Relaxed crystal structures

VMnOsSi (F-43m), relaxed in r2SCAN:
{"group": "F-43m", "cell": {"a": 5.792}, "sites": [["Si", "4a", 0, 0, 0], ["V", "4b", 0.5, 0.5, 0.5], ["Mn", "4c", 0.25, 0.25, 0.25], ["Os", "4d", 0.75, 0.75, 0.75]]}

VCoOsBe (F-43m), relaxed in r2SCAN:
{"group": "F-43m", "cell": {"a": 5.664}, "sites": [["Be", "4a", 0, 0, 0], ["V", "4b", 0.5, 0.5, 0.5], ["Co", "4c", 0.25, 0.25, 0.25], ["Os", "4d", 0.75, 0.75, 0.75]]}

V3Si (Pm-3n), relaxed in r2SCAN:
{"group": "Pm-3n", "cell": {"a": 4.678}, "sites": [["V", "6c", 0.25, 0, 0.5], ["Si", "2a", 0, 0, 0]]}

V3Cr2OsSi2 (Pmm2), no spin, relaxed in r2SCAN:
{"group": "Pmm2", "cell": {"a": 4.591, "b": 4.562, "c": 4.697}, "sites": [["Os", "1a", 0, 0, 0], ["V", "1a", 0, 0, 0.4966], ["Cr", "2f", 0.248, 0.5, 0.258], ["V", "2h", 0.5, 0.2514, 0.7509], ["Si", "1b", 0, 0.5, 0.7513], ["Si", "1c", 0.5, 0, 0.2572]]}

V3OsBe3 (P6mm), relaxed in r2SCAN:
{"group": "P6mm", "cell": {"a": 4.418, "c": 4.673}, "sites": [["Os", "1a", 0, 0, 0.235], ["V", "1a", 0, 0, 0.7344], ["V", "2b", "1/3", "2/3", 0.4885], ["Be", "3c", 0.5, 0, -0.01]]}

V4CoOsBe2 (Pm), relaxed in r2SCAN:
{"group": "Pm", "cell": {"a": 4.526, "b": 4.417, "c": 4.646, "beta": 89.26}, "sites": [["Os", "1a", 0, 0, 0], ["V", "1a", 0.0004, 0, 0.4963], ["Co", "1b", 0.2639, 0.5, 0.2531], ["V", "1b", 0.7598, 0.5, 0.2512], ["V", "2c", 0.5039, 0.2478, 0.7493], ["Be", "1b", -0.0006, 0.5, 0.7521], ["Be", "1a", 0.4955, 0, 0.2507]]}

V2OsBe (Ama2), relaxed in r2SCAN:
{"group": "Ama2", "cell": {"a": 4.485, "b": 6.612, "c": 6.557}, "sites": [["V", "4a", 0, 0, 0], ["V", "4b", 0.25, 0.1245, 0.3752], ["Os", "4b", 0.25, 0.3709, 0.1263], ["Be", "4b", 0.25, 0.2523, 0.7487]]}

V3Os2Be2 (Cmm2), relaxed in r2SCAN:
{"group": "Cmm2", "cell": {"a": 4.646, "b": 7.817, "c": 4.714}, "sites": [["Os", "2a", 0, 0, 0.265], ["V", "2a", 0, 0, 0.751], ["V", "4e", 0, 0.3284, 0.5021], ["Os", "2b", 0, 0.5, -0.012], ["Be", "4c", 0.25, 0.25, 0.0111]]}

V4Os2BeGa (Pm), relaxed in r2SCAN:
{"group": "Pm", "cell": {"a": 4.714, "b": 4.585, "c": 4.738, "beta": 89.49}, "sites": [["Os", "1a", 0, 0, 0], ["V", "1a", 0.0045, 0, 0.491], ["Os", "1b", 0.2667, 0.5, 0.2494], ["V", "1b", 0.7528, 0.5, 0.2495], ["V", "2c", 0.504, 0.2421, 0.747], ["Ga", "1b", -0.0016, 0.5, 0.7435], ["Be", "1a", 0.5042, 0, 0.25]]}

V4Os2BeAl (Pm), relaxed in r2SCAN:
{"group": "Pm", "cell": {"a": 4.725, "b": 4.59, "c": 4.731, "beta": 89.48}, "sites": [["Os", "1a", 0, 0, 0], ["V", "1a", 0.0052, 0, 0.4944], ["Os", "1b", 0.2636, 0.5, 0.2557], ["V", "1b", 0.7515, 0.5, 0.2559], ["V", "2c", 0.5066, 0.2444, 0.7518], ["Al", "1b", 0.0026, 0.5, 0.7512], ["Be", "1a", 0.5045, 0, 0.2543]]}

V5OsGe2 (P-4m2), relaxed in r2SCAN:
{"group": "P-4m2", "cell": {"a": 4.699, "c": 4.792}, "sites": [["Os", "1a", 0, 0, 0], ["V", "1d", 0, 0, 0.5], ["V", "4k", 0.2502, 0.5, 0.2482], ["Ge", "2g", 0, 0.5, 0.7387]]}
